Relaxed structures from a DFT study of Ni on Se's site in free-standing monolayer InSe

They can include metastable forms and reference structures, such as a clean host or a free molecule. Learned potentials proposed many of the starting structures, and made any amorphous part.

A slab (In72NiSe71), relaxed in r2SCAN+rVV10:
144
Lattice="24.0428 0 0 -12.0214 20.8217 0 0 0 21" pbc="T T F"
Se 0 2.314 7.737
Se 4.017 2.307 7.871
Se 8.014 2.314 7.918
Se 12.021 2.316 7.926
Se 16.028 2.314 7.918
Se 20.026 2.306 7.871
Se -2.003 5.795 7.871
Se 2.003 5.795 7.871
Se 6.014 5.785 7.907
Se 10.018 5.784 7.928
Se 14.024 5.784 7.928
Se 18.029 5.785 7.908
Se -4.009 9.253 7.919
Se 0 9.266 7.893
Se 4.008 9.253 7.919
Se 8.015 9.254 7.928
Se 12.021 9.253 7.932
Se 16.028 9.254 7.928
Se -6.013 12.722 7.926
Se -2.005 12.726 7.916
Se 2.004 12.726 7.916
Se 6.013 12.722 7.926
Se 10.018 12.723 7.928
Se 14.025 12.723 7.928
Se -8.016 16.193 7.918
Se -4.006 16.192 7.916
Se 0 16.194 7.918
Se 4.005 16.192 7.916
Se 8.015 16.193 7.918
Se 12.021 16.191 7.908
Se -10.006 19.659 7.869
Se -6.001 19.658 7.893
Se -2.001 19.664 7.916
Se 2 19.664 7.916
Se 6 19.658 7.894
Se 10.006 19.659 7.869
In -0.001 0.039 9.084
In -1.969 3.449 9.089
In 1.969 3.45 9.088
In 12.021 -0.001 9.195
In 5.997 3.468 9.176
In 10.014 3.469 9.2
In 14.028 3.469 9.201
In 18.045 3.468 9.176
In -3.999 6.928 9.176
In 0 6.946 9.156
In 3.999 6.929 9.176
In 8.01 6.938 9.197
In 12.021 6.939 9.205
In 16.032 6.938 9.198
In -6.009 10.408 9.201
In -2 10.41 9.185
In 1.999 10.41 9.185
In 6.008 10.408 9.2
In 10.017 10.411 9.205
In 14.026 10.411 9.205
In -8.015 13.883 9.2
In -4.007 13.881 9.195
In 0 13.88 9.192
In 4.006 13.881 9.195
In 8.015 13.883 9.201
In 12.021 13.885 9.198
In -10.024 17.364 9.176
In -6.009 17.354 9.184
In -2.004 17.351 9.192
In 2.004 17.351 9.192
In 6.009 17.354 9.185
In 10.023 17.364 9.176
In -8.01 20.819 9.156
In -4.01 20.818 9.184
In 4.009 20.818 9.185
In 8.009 20.818 9.156
In 4 0.005 11.94
In 20.043 0.004 11.94
In 0 0.21 11.873
In -1.819 3.363 11.878
In 1.817 3.362 11.878
In 0 6.931 11.941
In 8.004 -0.001 11.969
In 12.021 -0.001 11.979
In 16.039 -0.001 11.97
In 5.961 3.469 11.962
In 10.004 3.467 11.985
In 14.038 3.467 11.986
In 18.08 3.469 11.962
In -3.982 6.898 11.961
In 3.981 6.897 11.962
In 8.004 6.934 11.983
In 12.021 6.937 11.99
In 16.038 6.934 11.983
In -6.002 10.4 11.986
In -1.998 10.402 11.97
In 1.998 10.401 11.97
In 6.001 10.4 11.986
In 10.015 10.412 11.99
In 14.027 10.412 11.99
In -8.019 13.893 11.986
In -4.007 13.881 11.979
In 0 13.877 11.978
In 4.007 13.88 11.979
In 8.018 13.893 11.986
In 12.021 13.892 11.983
In -10.042 17.393 11.961
In -6.015 17.36 11.969
In -2.007 17.352 11.977
In 2.006 17.352 11.977
In 6.015 17.36 11.97
In 10.041 17.394 11.962
Ni -0.001 2.309 13.246
Se 3.912 2.322 13.188
Se 7.977 2.315 13.239
Se 16.065 2.315 13.24
Se 20.13 2.322 13.189
Se -1.964 5.696 13.188
Se 1.964 5.696 13.189
Se 5.993 5.773 13.249
Se 18.05 5.773 13.249
Se -3.991 9.22 13.239
Se 0 9.232 13.242
Se 3.99 9.22 13.239
Se -2.004 12.715 13.25
Se 2.004 12.715 13.25
Se -8.035 16.225 13.239
Se -4.015 16.198 13.25
Se 4.014 16.198 13.25
Se 8.034 16.225 13.239
Se 12.021 16.215 13.249
Se -10.074 19.743 13.187
Se -6.03 19.675 13.241
Se -2.011 19.669 13.25
Se 2.01 19.669 13.25
Se 6.029 19.675 13.241
Se 10.073 19.743 13.188
Se 12.021 2.314 13.253
Se 10.01 5.781 13.26
Se 14.032 5.781 13.26
Se 8.009 9.248 13.26
Se 16.033 9.249 13.26
Se 12.021 9.253 13.263
Se -6.012 12.723 13.254
Se 6.011 12.723 13.253
Se 10.019 12.731 13.26
Se 14.023 12.731 13.26
Se 0 16.194 13.251

A slab (In72NiSe71, net moment 2 μB), relaxed in r2SCAN+rVV10:
144
Lattice="24.0428 0 0 -12.0214 20.8217 0 0 0 21" pbc="T T F"
Se 4.043 2.32 7.811
Se 8.038 2.314 7.815
Se 12.032 2.308 7.817
Se 16.027 2.303 7.824
Se 20.021 2.283 7.801
Se -1.99 5.772 7.836
Se 2.026 5.812 7.812
Se 6.035 5.798 7.813
Se 10.042 5.792 7.814
Se 14.044 5.786 7.825
Se 18.05 5.776 7.842
Se 0.001 9.241 7.845
Se 4.019 9.274 7.816
Se 8.033 9.271 7.814
Se 12.041 9.265 7.824
Se 16.042 9.254 7.84
Se -2.013 12.714 7.837
Se 1.993 12.715 7.835
Se 6.011 12.736 7.816
Se 10.029 12.739 7.823
Se 14.033 12.735 7.839
Se -4.02 16.191 7.837
Se -0.017 16.184 7.833
Se 3.987 16.184 7.826
Se 8.004 16.198 7.822
Se 12.023 16.213 7.839
Se -10.021 19.683 7.833
Se -6.021 19.672 7.843
Se -2.017 19.661 7.835
Se 1.985 19.654 7.827
Se 5.987 19.652 7.831
Se 9.983 19.668 7.797
Se 0.049 2.343 7.864
Se -4.002 9.236 7.853
Se -6.015 12.721 7.853
Se -8.027 16.207 7.85
In 4.001 0.021 9.112
In 8.008 0.009 9.109
In 12.01 -0.001 9.103
In 22.023 3.445 9.089
In 2.074 3.511 9.116
In 6.041 3.482 9.085
In 10.037 3.477 9.089
In 14.029 3.47 9.096
In 18.038 3.452 9.095
In -3.985 6.92 9.127
In 0.015 6.924 9.115
In 12.042 6.949 9.095
In 16.044 6.938 9.11
In 4.033 6.961 9.086
In 8.041 6.956 9.086
In -6 10.405 9.125
In -2.001 10.403 9.119
In 2.008 10.401 9.11
In 6.026 10.423 9.089
In 10.035 10.424 9.094
In 14.04 10.419 9.109
In -8.014 13.893 9.123
In -4.008 13.88 9.117
In -0.01 13.872 9.111
In 4 13.872 9.102
In 8.016 13.885 9.094
In 12.027 13.896 9.107
In -2.016 17.347 9.11
In 1.987 17.342 9.105
In 5.992 17.338 9.101
In -10.025 17.381 9.123
In -6.016 17.357 9.116
In 10.005 17.366 9.092
In 3.985 20.812 9.102
In 7.993 20.809 9.106
In 11.991 20.819 9.085
In 3.972 0.05 11.897
In 7.996 0.012 11.895
In 23.818 0.072 11.867
In 21.989 3.239 11.872
In 18.002 3.449 11.881
In 6.097 3.5 11.868
In 10.051 3.481 11.874
In 14.021 3.471 11.879
In 2.195 3.579 11.933
In -3.955 6.867 11.915
In 0.026 6.885 11.9
In 16.05 6.938 11.894
In 4.075 6.999 11.869
In 8.058 6.966 11.87
In 12.048 6.953 11.88
In -5.991 10.392 11.911
In -1.998 10.39 11.902
In 2.005 10.389 11.896
In 6.036 10.434 11.874
In 10.042 10.428 11.879
In 14.043 10.422 11.895
In -8.021 13.908 11.909
In -4.011 13.879 11.902
In -0.014 13.866 11.896
In 3.993 13.862 11.888
In 8.013 13.877 11.877
In 12.03 13.901 11.892
In -2.023 17.346 11.895
In 1.978 17.337 11.89
In 5.976 17.32 11.885
In 9.985 17.337 11.877
In -10.055 17.433 11.91
In -6.026 17.366 11.9
In -0.024 20.819 11.888
In 3.963 20.807 11.886
In 7.939 20.778 11.899
Ni 0.139 2.393 12.83
Se -1.944 5.621 13.135
Se 6.059 5.811 13.145
Se -10.129 19.798 13.131
Se 4.142 2.343 13.199
Se 8.068 2.326 13.168
Se 12.031 2.312 13.163
Se 16.002 2.298 13.163
Se 19.944 2.254 13.203
Se 10.046 5.794 13.151
Se 14.04 5.782 13.16
Se 18.044 5.756 13.168
Se 2.097 5.883 13.2
Se -3.986 9.203 13.174
Se 0.001 9.215 13.164
Se 16.037 9.249 13.176
Se 4.045 9.294 13.168
Se 8.038 9.274 13.151
Se 12.037 9.263 13.161
Se -6.016 12.722 13.172
Se -2.013 12.707 13.176
Se 1.99 12.706 13.166
Se 6.014 12.733 13.163
Se 10.024 12.738 13.159
Se 14.024 12.735 13.175
Se -8.048 16.239 13.172
Se -4.027 16.195 13.175
Se -0.023 16.182 13.169
Se 3.976 16.171 13.166
Se 7.989 16.179 13.16
Se 12.004 16.219 13.164
Se 1.967 19.649 13.167
Se 5.943 19.625 13.17
Se 9.921 19.615 13.201
Se -6.045 19.685 13.162
Se -2.027 19.662 13.165

A slab (In72NiSe71), relaxed in r2SCAN+rVV10:
144
Lattice="24.0428 0 0 -12.0214 20.8217 0 0 0 21" pbc="T T F"
Se 0.001 2.315 7.739
Se 4.017 2.307 7.872
Se 8.014 2.315 7.918
Se 12.021 2.316 7.924
Se 16.029 2.316 7.917
Se 20.025 2.306 7.87
Se -2.003 5.795 7.874
Se 2.003 5.796 7.872
Se 6.013 5.785 7.908
Se 10.018 5.784 7.927
Se 14.025 5.784 7.927
Se 18.03 5.786 7.908
Se -4.008 9.254 7.918
Se -0.001 9.265 7.896
Se 4.008 9.252 7.918
Se 8.014 9.253 7.927
Se 12.021 9.254 7.93
Se 16.028 9.254 7.928
Se -6.013 12.722 7.927
Se -2.005 12.726 7.916
Se 2.004 12.725 7.915
Se 6.013 12.722 7.924
Se 10.018 12.723 7.925
Se 14.025 12.723 7.927
Se -8.015 16.193 7.917
Se -4.005 16.192 7.915
Se 0 16.194 7.917
Se 4.005 16.191 7.913
Se 8.017 16.194 7.916
Se 12.022 16.191 7.907
Se -10.008 19.659 7.873
Se -6.001 19.658 7.895
Se -2.002 19.664 7.915
Se 2 19.665 7.913
Se 6 19.659 7.892
Se 10.006 19.66 7.867
In -0.002 0.04 9.087
In -1.969 3.448 9.089
In 1.97 3.451 9.091
In 12.021 -0.001 9.192
In 5.997 3.468 9.177
In 10.015 3.469 9.199
In 14.028 3.469 9.199
In 18.046 3.469 9.176
In -3.999 6.931 9.178
In 0.001 6.945 9.159
In 3.999 6.929 9.178
In 8.01 6.938 9.197
In 12.021 6.939 9.204
In 16.032 6.938 9.197
In -6.008 10.408 9.201
In -2.001 10.411 9.187
In 2 10.41 9.186
In 6.008 10.408 9.199
In 10.017 10.411 9.203
In 14.026 10.411 9.204
In -8.015 13.884 9.2
In -4.006 13.881 9.195
In 0 13.881 9.191
In 4.006 13.881 9.192
In 8.015 13.884 9.198
In 12.021 13.885 9.196
In -10.022 17.363 9.177
In -6.009 17.354 9.185
In -2.004 17.351 9.191
In 2.004 17.352 9.189
In 6.009 17.354 9.182
In 10.024 17.365 9.174
In -8.01 20.82 9.157
In -4.01 20.818 9.185
In 4.009 20.819 9.182
In 8.01 20.819 9.154
In 3.999 0.004 11.941
In 20.042 0.003 11.939
In -0.003 0.211 11.875
In -1.822 3.362 11.878
In 1.819 3.364 11.88
In -0.001 6.931 11.943
In 8.003 0 11.97
In 12.021 0 11.977
In 16.038 0 11.967
In 5.962 3.469 11.963
In 10.004 3.467 11.985
In 14.038 3.467 11.984
In 18.081 3.469 11.962
In -3.982 6.9 11.964
In 3.981 6.899 11.964
In 8.003 6.934 11.982
In 12.021 6.937 11.988
In 16.039 6.934 11.983
In -6.002 10.4 11.986
In -1.999 10.403 11.972
In 1.998 10.401 11.971
In 6.001 10.4 11.985
In 10.015 10.412 11.988
In 14.027 10.412 11.989
In -8.019 13.894 11.985
In -4.007 13.881 11.979
In 0 13.878 11.977
In 4.007 13.88 11.977
In 8.019 13.894 11.983
In 12.021 13.892 11.981
In -10.04 17.393 11.962
In -6.015 17.359 11.97
In -2.006 17.353 11.976
In 2.007 17.353 11.975
In 6.016 17.359 11.966
In 10.042 17.395 11.96
Ni -0.002 2.311 13.244
Se 3.912 2.322 13.19
Se 7.978 2.315 13.24
Se 16.065 2.315 13.238
Se 20.13 2.32 13.189
Se -1.964 5.695 13.189
Se 1.964 5.697 13.191
Se 18.05 5.773 13.25
Se -3.991 9.222 13.243
Se -0.001 9.233 13.242
Se 3.991 9.222 13.24
Se 2.004 12.716 13.249
Se -8.034 16.224 13.241
Se 0.001 16.195 13.249
Se 4.015 16.198 13.247
Se 8.035 16.225 13.236
Se 12.021 16.215 13.247
Se -10.075 19.743 13.187
Se -6.03 19.674 13.241
Se -2.011 19.669 13.248
Se 2.011 19.669 13.247
Se 6.028 19.675 13.238
Se 10.071 19.743 13.189
Se 12.022 2.314 13.252
Se 5.993 5.773 13.25
Se 10.011 5.781 13.258
Se 14.031 5.781 13.259
Se 8.009 9.249 13.258
Se 16.033 9.249 13.259
Se 12.021 9.254 13.261
Se -6.012 12.724 13.253
Se -2.004 12.717 13.25
Se 6.012 12.724 13.251
Se 10.019 12.731 13.258
Se 14.022 12.731 13.259
Se -4.014 16.198 13.25

A slab (In72NiSe71), relaxed in HSE06:
144
Lattice="24.2335 0 0 -12.1167 20.9868 0 0 0 21" pbc="T T F"
Se 0 2.332 7.725
Se 4.046 2.326 7.87
Se 8.077 2.334 7.913
Se 12.117 2.334 7.921
Se 16.157 2.334 7.913
Se 20.188 2.326 7.869
Se -2.018 5.838 7.869
Se 2.018 5.838 7.868
Se 6.061 5.831 7.904
Se 10.098 5.83 7.922
Se 14.136 5.83 7.922
Se 18.173 5.831 7.903
Se -4.04 9.326 7.913
Se 0 9.339 7.888
Se 4.04 9.326 7.913
Se 8.078 9.328 7.922
Se 12.117 9.327 7.926
Se 16.155 9.328 7.922
Se -6.06 12.824 7.921
Se -2.02 12.828 7.91
Se 2.021 12.828 7.91
Se 6.061 12.824 7.921
Se 10.098 12.825 7.922
Se 14.136 12.825 7.922
Se -8.08 16.323 7.912
Se -4.037 16.321 7.911
Se 0 16.323 7.913
Se 4.037 16.321 7.911
Se 8.08 16.323 7.912
Se 12.117 16.321 7.903
Se -10.089 19.818 7.869
Se -6.048 19.815 7.888
Se -2.017 19.821 7.911
Se 2.017 19.821 7.911
Se 6.048 19.815 7.888
Se 10.089 19.818 7.869
In 0 0.047 9.064
In -1.978 3.474 9.064
In 1.979 3.475 9.063
In 0 7.001 9.13
In -10.102 17.502 9.15
In 10.102 17.502 9.15
In -8.073 20.984 9.13
In 8.073 20.984 9.13
In 12.117 -0.001 9.168
In 6.045 3.496 9.151
In 10.094 3.496 9.173
In 14.14 3.497 9.173
In 18.189 3.496 9.15
In -4.03 6.984 9.15
In 4.03 6.984 9.15
In 8.074 6.993 9.171
In 12.117 6.995 9.177
In 16.16 6.993 9.171
In -6.056 10.491 9.173
In -2.016 10.493 9.158
In 2.016 10.493 9.158
In 6.056 10.491 9.173
In 10.096 10.494 9.177
In 14.137 10.494 9.177
In -8.078 13.995 9.173
In -4.038 13.991 9.168
In 0 13.99 9.165
In 4.038 13.991 9.168
In 8.079 13.995 9.173
In 12.117 13.996 9.17
In -6.057 17.493 9.157
In -2.02 17.489 9.165
In 2.02 17.489 9.165
In 6.057 17.493 9.158
In -4.041 20.984 9.158
In 4.041 20.984 9.158
In 4.03 0.006 11.928
In 20.204 0.006 11.928
In 0 0.225 11.868
In -1.825 3.385 11.869
In 1.825 3.385 11.867
In 18.225 3.496 11.95
In -4.012 6.953 11.95
In 0 6.985 11.927
In 4.013 6.953 11.95
In -10.12 17.533 11.949
In 10.121 17.533 11.949
In 8.067 0 11.957
In 12.117 0 11.967
In 16.167 0 11.957
In 6.008 3.496 11.951
In 10.084 3.495 11.973
In 14.15 3.495 11.973
In 8.067 6.989 11.97
In 12.117 6.992 11.977
In 16.167 6.989 11.97
In -6.049 10.483 11.973
In -2.014 10.484 11.957
In 2.014 10.484 11.957
In 6.049 10.483 11.973
In 10.095 10.495 11.977
In 14.139 10.495 11.976
In -8.082 14.004 11.972
In -4.039 13.991 11.966
In 0 13.988 11.964
In 4.039 13.991 11.966
In 8.082 14.004 11.972
In 12.117 14.004 11.97
In -6.064 17.498 11.957
In -2.022 17.491 11.965
In 2.023 17.491 11.965
In 6.064 17.498 11.957
Se 3.94 2.341 13.153
Se 8.041 2.334 13.205
Se 12.117 2.333 13.219
Se 16.193 2.334 13.205
Se 20.293 2.341 13.152
Se -1.978 5.739 13.152
Se 1.978 5.739 13.151
Se 6.039 5.819 13.215
Se 10.09 5.827 13.225
Se 14.144 5.827 13.225
Se 18.195 5.819 13.214
Se -4.022 9.294 13.205
Se 0 9.305 13.206
Se 4.023 9.294 13.205
Se 8.072 9.322 13.225
Se 12.117 9.327 13.228
Se 16.161 9.322 13.225
Se -6.059 12.825 13.219
Se -2.02 12.816 13.215
Se 2.02 12.817 13.215
Se 6.059 12.825 13.219
Se 10.099 12.833 13.225
Se 14.135 12.833 13.224
Se -4.047 16.327 13.215
Se 0 16.323 13.216
Se 4.047 16.327 13.215
Se 12.117 16.345 13.214
Se -8.098 16.354 13.205
Se 8.098 16.354 13.205
Se -6.078 19.832 13.206
Se -2.027 19.825 13.215
Se 2.027 19.825 13.215
Se 6.078 19.832 13.206
Se -10.154 19.902 13.152
Se 10.155 19.902 13.152
Ni 0.001 2.332 13.275

A slab (In72NiSe71, charge -1, net moment 1 μB), relaxed in r2SCAN+rVV10:
144
Lattice="24.0428 0 0 -12.0214 20.8217 0 0 0 21" pbc="T T F"
Se 4.016 2.325 7.772
Se 8.028 2.314 7.774
Se 12.032 2.31 7.772
Se 16.038 2.307 7.79
Se 20.045 2.294 7.794
Se 0.062 2.351 7.798
Se -1.989 5.763 7.813
Se 2.017 5.784 7.771
Se 6.025 5.792 7.764
Se 10.036 5.79 7.768
Se 14.043 5.785 7.782
Se 18.052 5.776 7.802
Se -4.003 9.235 7.811
Se -0.001 9.237 7.799
Se 4.015 9.264 7.774
Se 8.029 9.266 7.768
Se 12.039 9.264 7.78
Se 16.042 9.254 7.8
Se -6.016 12.721 7.814
Se -2.012 12.714 7.797
Se 1.995 12.715 7.788
Se 6.013 12.734 7.772
Se 10.029 12.739 7.782
Se 14.032 12.736 7.8
Se -8.029 16.209 7.812
Se -4.02 16.192 7.798
Se -0.013 16.187 7.79
Se 3.996 16.188 7.786
Se 8.014 16.206 7.79
Se 12.025 16.216 7.803
Se -10.027 19.687 7.814
Se -6.025 19.673 7.8
Se -2.015 19.662 7.789
Se 1.993 19.658 7.787
Se 6.001 19.659 7.797
Se 10.004 19.682 7.792
In 6.007 3.471 9.042
In 10.026 3.473 9.043
In 4.006 6.935 9.042
In 8.022 6.945 9.037
In 12.036 6.945 9.048
In 6.017 10.416 9.043
In 10.029 10.421 9.047
In -0.016 0.049 9.099
In 3.996 0.039 9.083
In 8.001 0.008 9.064
In 12.011 0 9.056
In -1.969 3.434 9.106
In 14.033 3.467 9.052
In 18.057 3.454 9.07
In -3.976 6.912 9.093
In 0.027 6.91 9.082
In 16.05 6.933 9.068
In -5.996 10.402 9.084
In -1.996 10.395 9.075
In 2.004 10.395 9.063
In 14.038 10.419 9.067
In -8.015 13.899 9.084
In -4.007 13.881 9.075
In -0.006 13.871 9.065
In 4.002 13.872 9.055
In 8.015 13.89 9.052
In 12.025 13.904 9.067
In 1.993 17.345 9.061
In 6.002 17.348 9.065
In -10.026 17.392 9.096
In -6.02 17.365 9.075
In -2.014 17.351 9.066
In 10.016 17.382 9.07
In 3.999 20.815 9.065
In 8.008 20.819 9.095
In 2.057 3.501 9.186
In 7.988 0.013 11.85
In 12 -0.001 11.841
In 6.029 3.481 11.825
In 10.033 3.475 11.826
In 14.025 3.467 11.835
In 4.024 6.948 11.825
In 12.04 6.948 11.831
In 8.032 6.95 11.82
In 2.003 10.381 11.849
In 6.022 10.42 11.826
In 10.033 10.423 11.831
In -0.011 13.866 11.85
In 3.996 13.862 11.84
In 8.012 13.882 11.835
In 1.985 17.34 11.845
In 5.988 17.332 11.849
In 3.98 20.812 11.849
In 3.963 0.061 11.871
In 23.834 0.273 11.881
In 22.17 3.154 11.89
In 18.035 3.446 11.854
In -3.938 6.847 11.88
In 0.029 6.87 11.87
In 16.056 6.931 11.852
In -5.985 10.387 11.869
In -1.996 10.383 11.858
In 14.042 10.421 11.851
In -8.022 13.915 11.869
In -4.011 13.878 11.859
In 12.027 13.91 11.851
In -2.022 17.349 11.85
In -6.03 17.372 11.859
In 9.998 17.368 11.854
In -10.063 17.459 11.883
In 7.966 20.794 11.889
In 1.898 3.406 12.015
Se 8.048 2.329 13.111
Se 12.024 2.313 13.113
Se 16.004 2.303 13.12
Se -1.94 5.618 13.094
Se 6.043 5.802 13.096
Se 10.036 5.792 13.099
Se 14.034 5.783 13.111
Se 18.042 5.762 13.133
Se -3.986 9.199 13.13
Se 0.001 9.222 13.12
Se 16.035 9.247 13.13
Se 4.037 9.274 13.11
Se 8.031 9.265 13.099
Se 12.032 9.26 13.111
Se -6.018 12.72 13.127
Se -2.011 12.708 13.128
Se 1.994 12.706 13.117
Se 6.012 12.726 13.112
Se 10.022 12.733 13.111
Se 14.022 12.734 13.13
Se -8.05 16.24 13.131
Se -4.024 16.195 13.129
Se -0.018 16.183 13.121
Se 3.981 16.172 13.118
Se 7.994 16.179 13.119
Se 12.007 16.215 13.133
Se 5.948 19.628 13.14
Se -6.038 19.681 13.122
Se -2.024 19.665 13.117
Se 1.971 19.653 13.119
Se -10.131 19.806 13.092
Ni 0.036 2.331 13.236
Se 4.102 2.342 13.157
Se 19.967 2.271 13.164
Se 2.073 5.848 13.156
Se 9.949 19.629 13.163

A slab (In72NiSe71, charge -1, net moment 1 μB), relaxed in HSE06:
144
Lattice="24.2335 0 0 -12.1167 20.9868 0 0 0 21" pbc="T T F"
Se 12.13 2.327 7.749
Se 6.086 5.846 7.745
Se 10.127 5.842 7.748
Se 8.103 9.348 7.749
Se 6.06 12.839 7.75
Se 8.101 2.334 7.752
Se 16.16 2.322 7.762
Se 20.197 2.305 7.761
Se 0.098 2.391 7.803
Se 4.054 2.357 7.759
Se -1.993 5.796 7.813
Se 2.049 5.83 7.761
Se 14.164 5.835 7.768
Se 18.203 5.822 7.794
Se -4.032 9.296 7.818
Se 0 9.302 7.795
Se 4.052 9.346 7.754
Se 12.145 9.344 7.769
Se 16.176 9.329 7.796
Se -6.066 12.821 7.814
Se -2.034 12.807 7.789
Se 2.004 12.811 7.774
Se 10.116 12.846 7.768
Se 14.148 12.842 7.796
Se -8.102 16.346 7.817
Se -4.062 16.319 7.789
Se -0.025 16.309 7.775
Se 4.016 16.31 7.762
Se 8.071 16.331 7.762
Se 12.124 16.351 7.794
Se -6.08 19.834 7.794
Se -2.039 19.815 7.773
Se 1.997 19.808 7.762
Se 6.036 19.808 7.767
Se 10.075 19.837 7.759
Se -10.112 19.86 7.811
In 8.062 0.014 9.028
In 12.1 0 9.013
In -0.031 0.066 9.046
In 6.066 3.505 8.998
In 10.112 3.505 8.999
In 14.145 3.494 9.009
In 18.197 3.473 9.02
In 4.049 6.999 9
In 8.098 7.007 8.996
In 12.14 7.004 9.012
In 16.185 6.988 9.038
In 2.023 10.472 9.03
In 6.072 10.503 9
In 10.116 10.509 9.012
In 14.156 10.505 9.04
In -4.04 13.991 9.049
In -0.012 13.976 9.031
In 4.03 13.977 9.014
In 8.079 14.001 9.009
In 12.124 14.021 9.038
In -6.071 17.51 9.05
In -2.039 17.486 9.031
In 1.999 17.477 9.018
In 6.04 17.478 9.013
In 10.087 17.52 9.02
In 4.02 20.976 9.013
In 8.061 20.977 9.038
In 4.027 0.061 9.052
In -1.98 3.438 9.052
In -3.996 6.953 9.074
In 0.047 6.954 9.054
In -6.038 10.482 9.064
In -2.008 10.472 9.051
In -8.077 14.014 9.064
In -10.113 17.548 9.074
In 2.116 3.553 9.221
In 8.047 0.02 11.829
In 23.926 0.253 11.838
In 22.285 3.103 11.845
In 6.108 3.522 11.794
In 10.125 3.507 11.796
In 14.132 3.493 11.805
In 18.154 3.464 11.818
In 4.083 7.026 11.796
In 8.113 7.016 11.794
In 12.146 7.007 11.81
In 16.192 6.985 11.836
In -2.007 10.458 11.848
In 2.021 10.457 11.831
In 6.08 10.513 11.797
In 10.121 10.513 11.81
In 14.16 10.507 11.838
In -4.044 13.989 11.848
In -0.017 13.969 11.83
In 4.021 13.965 11.813
In 8.072 13.99 11.806
In 12.126 14.028 11.836
In -6.083 17.518 11.847
In -2.047 17.485 11.83
In 1.987 17.47 11.817
In 6.017 17.454 11.812
In 10.056 17.488 11.818
In 7.989 20.936 11.847
In -0.031 20.985 11.813
In 3.989 20.969 11.812
In 3.987 0.092 11.855
In -3.949 6.872 11.875
In 0.054 6.905 11.857
In -6.026 10.465 11.863
In -8.087 14.034 11.863
In -10.159 17.63 11.875
In 1.962 3.462 12.094
Se -1.93 5.6 13.038
Se 6.113 5.861 13.047
Se -10.252 20.015 13.036
Se 12.123 2.33 13.065
Se 16.118 2.31 13.069
Se 20.08 2.259 13.117
Se 4.204 2.369 13.139
Se 8.134 2.354 13.065
Se 10.128 5.842 13.052
Se 14.153 5.825 13.067
Se 18.19 5.79 13.091
Se 2.133 5.95 13.14
Se -4.009 9.255 13.094
Se 0.004 9.283 13.081
Se 8.104 9.348 13.052
Se 12.133 9.337 13.071
Se 16.166 9.318 13.098
Se 4.086 9.365 13.066
Se -6.065 12.822 13.096
Se -2.029 12.804 13.094
Se 2.006 12.803 13.073
Se 6.059 12.832 13.066
Se 10.101 12.842 13.067
Se 14.133 12.839 13.098
Se -4.062 16.325 13.093
Se -0.027 16.307 13.077
Se 3.999 16.293 13.069
Se 8.04 16.301 13.069
Se -8.126 16.386 13.093
Se 12.089 16.356 13.09
Se -6.095 19.847 13.079
Se -2.045 19.82 13.072
Se 1.974 19.802 13.068
Se 5.966 19.767 13.082
Se 9.977 19.759 13.117
Ni 0.024 2.336 13.255
